Relaxed structures from a DFT study of N in place of O at the 180° domain wall on (11-20) in R3c LiNbO3

They can include metastable forms and reference structures, such as a clean host or a free molecule. Learned potentials proposed many of the starting structures, and made any amorphous part.

The defect with the wall at one place (Li44NNb44O131, charge -1), relaxed in r2SCAN+rVV10:
220
Lattice="9.2254 2.9541 0 -9.2254 5.9081 0 4.6119 1.4767 28.1051" pbc="T T T"
O -1.584 2.267 0.294
O 3.039 4.901 0.336
O -6.196 5.221 0.294
O -1.573 7.855 0.336
O 3.143 2.054 0.621
O -1.469 5.008 0.621
Nb 4.088 3.552 1.236
Nb -0.525 6.506 1.236
Nb -2.816 3.52 1.299
Li 0.182 3.579 1.331
Li 7.044 3.583 1.29
Nb -7.428 6.473 1.299
Li -4.431 6.533 1.33
Li 2.432 6.537 1.291
O 5.464 4.992 1.961
O 0.85 7.946 1.961
O 5.451 2.277 2.21
O 0.838 5.231 2.209
O 0.88 1.941 2.26
O -3.732 4.896 2.26
O -1.422 3.398 2.82
O -6.035 6.352 2.82
O 3.188 3.756 2.926
O -1.425 6.71 2.926
O 7.788 3.509 3.155
O 3.175 6.463 3.155
Nb -0.522 2.04 3.823
Li 2.496 2.079 3.816
Nb -5.135 4.994 3.823
Li -2.116 5.033 3.816
Nb 1.778 4.995 3.829
Li 4.766 4.98 3.842
Nb -2.834 7.948 3.829
Li 0.154 7.934 3.842
O 0.887 3.489 4.499
O -3.726 6.443 4.5
O 0.883 0.769 4.727
O -3.73 3.723 4.727
O 5.528 3.393 4.831
O 0.916 6.348 4.831
O 3.216 4.871 5.393
O -1.397 7.826 5.393
O -1.411 2.252 5.468
O -6.024 5.206 5.467
O 3.203 2.009 5.71
O -1.41 4.963 5.71
Nb 1.778 0.578 6.383
Nb -2.835 3.532 6.384
Li 0.177 3.536 6.39
Nb 4.093 3.523 6.381
Li 7.091 3.524 6.377
Li -4.434 6.49 6.393
Nb -0.521 6.478 6.381
Li 2.478 6.479 6.377
O 5.513 4.97 7.049
O 0.9 7.925 7.048
O 5.519 2.246 7.288
O 0.908 5.2 7.286
O 0.902 1.919 7.366
O -3.709 4.871 7.368
O -1.404 3.391 7.944
O -6.017 6.345 7.943
O 3.207 3.712 8.024
O -1.404 6.667 8.024
O 7.829 3.489 8.264
O 3.214 6.443 8.263
Nb -0.526 2.051 8.941
Li 2.488 2.052 8.939
Nb -5.142 5.006 8.943
Li -2.131 5.008 8.937
Nb 1.79 5.007 8.948
Nb 6.401 2.055 8.951
Li 4.783 5.006 8.955
Li 0.171 7.965 8.953
O 0.895 3.487 9.599
O -3.717 6.439 9.6
O 10.129 3.736 9.84
O 5.514 6.685 9.846
O 5.535 3.401 9.912
O 0.909 6.354 9.908
O 3.224 4.86 10.477
O -1.386 7.811 10.479
O 7.81 5.195 10.591
O 3.196 8.142 10.588
O 3.21 1.992 10.815
O -1.413 4.958 10.818
Nb 4.09 3.508 11.509
Li 7.096 3.495 11.505
Nb 11.015 3.532 11.497
Li 0.208 3.554 11.505
Li 2.475 6.447 11.489
Li -4.406 6.517 11.505
Nb -0.512 6.457 11.499
Nb 6.402 6.471 11.497
O 0.879 7.938 12.138
O 5.494 4.982 12.156
O 5.522 2.281 12.39
O 0.896 5.222 12.361
O 0.878 1.91 12.49
O -3.721 4.872 12.495
O -1.428 3.411 13.069
O 3.189 3.715 13.107
O -6.04 6.356 13.069
O -1.455 6.705 13.109
O 7.803 3.508 13.396
O 3.201 6.447 13.364
Li 2.484 2.116 14.031
Li 4.728 5.046 14.03
Li -2.114 5.061 14.018
Nb 4.124 7.954 14.026
Li 0.15 8.072 13.986
Nb 6.427 2.079 14.089
Nb 8.736 5.034 14.06
Nb 1.766 5.082 14.099
O 0.854 3.498 14.69
O -3.749 6.468 14.682
O 5.364 3.414 14.992
O 9.984 3.744 15.038
N 0.775 6.412 14.975
O 5.364 6.685 15.038
O 3.095 4.83 15.621
O 7.685 5.168 15.685
O -1.579 7.807 15.658
O 3.1 8.134 15.674
O 2.973 2.106 15.981
O -1.648 5.069 15.982
Nb -0.236 6.541 16.544
Li 1.328 3.551 16.644
Nb 4.309 3.591 16.623
Li 3.661 6.472 16.625
Nb 6.622 6.527 16.585
Nb 2.009 9.453 16.578
Li 8.273 3.509 16.651
Li -3.232 6.516 16.652
O 5.258 5.085 17.29
O 0.643 8.07 17.304
O 5.242 2.232 17.608
O 9.902 4.859 17.552
O 0.626 5.177 17.632
O 5.281 7.802 17.55
O 2.936 3.718 18.167
O -1.708 6.666 18.197
O 7.543 6.308 18.272
O 2.933 9.262 18.274
O 7.563 3.617 18.512
O 2.951 6.561 18.503
Li 3.638 2.085 19.147
Li -0.976 5.049 19.121
Nb 2.018 5.073 19.14
Nb -2.568 8.006 19.142
Li 5.961 5.075 19.166
Nb 8.956 5.081 19.158
Li 1.328 8.044 19.161
Nb 4.338 8.043 19.163
O 0.616 3.625 19.853
O -4.006 6.588 19.853
O 5.227 3.407 20.075
O 0.632 6.363 20.081
O 9.827 3.728 20.187
O 5.215 6.686 20.183
O 2.907 4.854 20.811
O 7.527 5.194 20.753
O -1.699 7.816 20.826
O 2.913 8.144 20.751
O 2.922 2.14 21.058
O -1.687 5.098 21.054
Li 1.342 3.601 21.724
Nb 4.336 3.602 21.704
Li 8.25 3.576 21.705
Li 3.64 6.525 21.704
Nb 6.642 6.541 21.703
Li -3.273 6.56 21.727
Nb -0.279 6.555 21.712
Nb 2.028 9.492 21.706
O 5.215 5.112 22.396
O 0.605 8.062 22.402
O 9.843 4.877 22.648
O 5.23 7.835 22.647
O 5.206 2.253 22.716
O 0.593 5.205 22.716
O 2.894 3.73 23.277
O -1.716 6.683 23.279
O 7.526 6.35 23.384
O 2.914 9.303 23.385
O 7.535 3.633 23.607
O 2.923 6.587 23.606
Li 3.646 2.142 24.255
Nb 6.636 2.127 24.261
Li -0.967 5.094 24.258
Nb 2.025 5.08 24.261
Li 5.915 5.057 24.28
Nb 8.931 5.099 24.268
Li 1.306 8.01 24.285
Nb 4.32 8.052 24.268
O 0.621 3.625 24.952
O -3.992 6.579 24.952
O 5.229 3.38 25.184
O 0.616 6.333 25.184
O 9.828 3.736 25.292
O 5.216 6.689 25.292
O 2.954 4.851 25.9
O 7.529 5.189 25.853
O -1.659 7.805 25.899
O 2.916 8.143 25.853
O 12.171 5.094 26.147
O 7.558 8.048 26.148
Li 1.36 3.555 26.809
Li 8.221 3.552 26.769
Nb 11.219 3.61 26.791
Li -3.253 6.508 26.808
Li 3.608 6.506 26.77
Nb 6.606 6.563 26.792
Nb 4.318 3.59 26.855
Nb -0.295 6.545 26.853
O 5.261 5.082 27.488
O 0.648 8.036 27.487
O 5.36 2.233 27.771
O 9.992 4.872 27.819
O 0.747 5.188 27.772
O 5.378 7.826 27.819

The defect with the wall at one place (Li44NNb44O131, charge -1), relaxed in r2SCAN+rVV10:
220
Lattice="9.2254 2.9541 0 -9.2254 5.9081 0 4.6119 1.4767 28.1051" pbc="T T T"
O -1.583 2.269 0.299
O 3.043 4.901 0.336
O -6.196 5.224 0.3
O -1.569 7.855 0.336
O 3.142 2.055 0.622
O -1.47 5.009 0.622
Nb 4.09 3.55 1.239
Nb -0.523 6.504 1.241
Nb -2.821 3.521 1.292
Li 0.178 3.575 1.33
Li 7.048 3.585 1.292
Nb -7.432 6.472 1.293
Li -4.436 6.529 1.329
Li 2.438 6.539 1.292
O 5.463 4.992 1.962
O 0.849 7.945 1.962
O 5.45 2.276 2.209
O 0.838 5.23 2.209
O 0.88 1.941 2.265
O -3.732 4.896 2.264
O -1.423 3.399 2.821
O -6.036 6.354 2.823
O 3.186 3.758 2.926
O -1.428 6.711 2.926
O 7.785 3.508 3.157
O 3.173 6.463 3.157
Nb -0.524 2.043 3.819
Li 2.491 2.079 3.813
Nb -5.137 4.997 3.821
Li -2.122 5.031 3.814
Nb 1.776 4.996 3.831
Li 4.766 4.984 3.841
Li 0.154 7.938 3.841
Nb -2.838 7.95 3.831
O 0.886 3.491 4.501
O -3.727 6.445 4.502
O 0.882 0.769 4.728
O -3.731 3.723 4.728
O 5.521 3.394 4.833
O 0.909 6.348 4.833
O 3.21 4.875 5.397
O -1.403 7.83 5.396
O -1.411 2.254 5.468
O -6.024 5.208 5.468
O 3.199 2.013 5.712
O -1.414 4.967 5.711
Nb 1.775 0.579 6.383
Nb -2.836 3.532 6.382
Li 0.169 3.533 6.389
Nb 4.087 3.528 6.383
Li 7.09 3.532 6.379
Li -4.441 6.488 6.393
Nb -0.527 6.483 6.382
Li 2.477 6.486 6.377
O 5.512 4.968 7.049
O 0.899 7.922 7.049
O 5.511 2.246 7.293
O 0.898 5.199 7.29
O 0.902 1.919 7.363
O -3.709 4.871 7.366
O -1.404 3.391 7.941
O -6.016 6.345 7.94
O 3.208 3.718 8.032
O -1.404 6.672 8.031
O 7.822 3.485 8.269
O 3.208 6.438 8.268
Nb -0.529 2.051 8.941
Li 2.489 2.053 8.939
Nb -5.143 5.005 8.942
Li -2.129 5.008 8.938
Nb 1.78 5.01 8.945
Li 0.173 7.963 8.95
Nb 6.394 2.056 8.95
Li 4.787 5.006 8.95
O 0.897 3.486 9.599
O -3.716 6.437 9.601
O 10.13 3.729 9.832
O 5.514 6.679 9.839
O 5.524 3.394 9.925
O 0.9 6.348 9.92
O 3.21 4.867 10.5
O -1.398 7.816 10.5
O 7.812 5.196 10.583
O 3.198 8.144 10.581
O 3.214 2 10.823
O -1.409 4.961 10.826
Li 0.182 3.546 11.505
Nb 4.08 3.527 11.512
Li 7.098 3.522 11.507
Nb 11.003 3.543 11.496
Li -4.434 6.5 11.502
Nb -0.524 6.472 11.509
Li 2.472 6.472 11.496
Nb 6.389 6.488 11.5
O 0.887 7.93 12.145
O 5.508 4.97 12.157
O 5.525 2.262 12.402
O 0.896 5.216 12.382
O 0.89 1.92 12.47
O -3.718 4.878 12.479
O -6.024 6.343 13.049
O -1.412 3.396 13.052
O 3.218 3.693 13.144
O -1.433 6.677 13.144
O 7.823 3.489 13.399
O 3.22 6.432 13.37
Li 0.174 8.041 14.022
Nb 4.081 7.952 14.047
Li 2.457 2.056 14.066
Nb 6.4 2.055 14.068
Li -2.156 4.994 14.062
Nb 1.761 5.04 14.08
Li 4.776 5.03 14.065
Nb 8.701 5.024 14.069
O 0.871 3.478 14.711
O -3.745 6.46 14.708
O 10.11 3.754 14.971
O 5.489 6.708 14.965
O 5.485 3.401 15.055
N 0.887 6.375 15.064
O 3.197 4.873 15.621
O -1.477 7.854 15.647
O 7.76 5.22 15.687
O 3.157 8.184 15.684
O 3.174 2.026 15.948
O -1.468 4.968 15.96
Nb -0.418 6.482 16.464
Nb 4.118 3.521 16.596
Nb 11.017 3.531 16.642
Li 0.151 3.585 16.58
Li 7.095 3.579 16.581
Li -4.46 6.538 16.588
Li 2.559 6.51 16.555
Nb 6.407 6.516 16.641
O 5.464 4.996 17.26
O 0.829 7.982 17.311
O 5.357 2.26 17.604
O 9.986 4.907 17.557
O 0.723 5.197 17.642
O 5.347 7.843 17.561
O 3.075 3.696 18.237
O 7.683 6.319 18.203
O 3.082 9.284 18.198
O -1.529 6.651 18.254
O 7.593 3.595 18.529
O 2.973 6.542 18.524
Li -0.924 5.022 19.148
Nb 2.006 5.044 19.121
Nb -2.542 7.947 19.098
Li 3.716 2.067 19.187
Li 5.949 5 19.202
Nb 8.93 5.075 19.177
Li 1.304 7.974 19.226
Nb 4.306 8.038 19.2
O 0.651 3.597 19.864
O -3.96 6.562 19.854
O 5.278 3.372 20.11
O 0.682 6.326 20.125
O 9.855 3.705 20.172
O 5.244 6.661 20.164
O 7.55 5.195 20.731
O 2.93 8.148 20.729
O 2.93 4.827 20.829
O -1.676 7.791 20.837
O 2.953 2.122 21.059
O -1.661 5.081 21.053
Li 1.359 3.624 21.731
Nb 4.348 3.617 21.697
Li 8.232 3.559 21.697
Nb 11.247 3.605 21.712
Li 3.624 6.505 21.704
Li -3.258 6.584 21.729
Nb -0.279 6.568 21.723
Nb 6.644 6.551 21.702
O 5.237 5.113 22.405
O 0.624 8.059 22.411
O 9.859 4.872 22.64
O 5.245 7.831 22.637
O 5.208 2.25 22.738
O 0.593 5.202 22.739
O 2.9 3.718 23.292
O -1.71 6.671 23.291
O 7.54 6.34 23.373
O 2.926 9.292 23.375
O 7.547 3.626 23.604
O 2.935 6.58 23.605
Li 3.661 2.135 24.251
Nb 6.633 2.127 24.252
Li -0.954 5.086 24.257
Nb 2.029 5.073 24.253
Li 5.928 5.056 24.284
Nb 8.937 5.094 24.273
Li 1.323 8.006 24.291
Nb 4.329 8.046 24.266
O 0.624 3.618 24.956
O -3.989 6.57 24.955
O 5.241 3.381 25.193
O 0.626 6.335 25.192
O 9.835 3.732 25.288
O 5.223 6.685 25.287
O 7.536 5.191 25.845
O 2.922 8.146 25.846
O 2.953 4.849 25.906
O -1.662 7.802 25.903
O 12.176 5.092 26.146
O 7.562 8.045 26.148
Li 1.358 3.558 26.81
Li 8.216 3.553 26.77
Nb 11.225 3.61 26.795
Li -3.254 6.512 26.807
Li 3.603 6.509 26.77
Nb -0.298 6.555 26.845
Nb 6.609 6.565 26.797
Nb 4.314 3.598 26.851
O 5.265 5.083 27.489
O 0.651 8.039 27.488
O 5.355 2.235 27.775
O 9.993 4.871 27.817
O 0.742 5.191 27.775
O 5.38 7.824 27.816
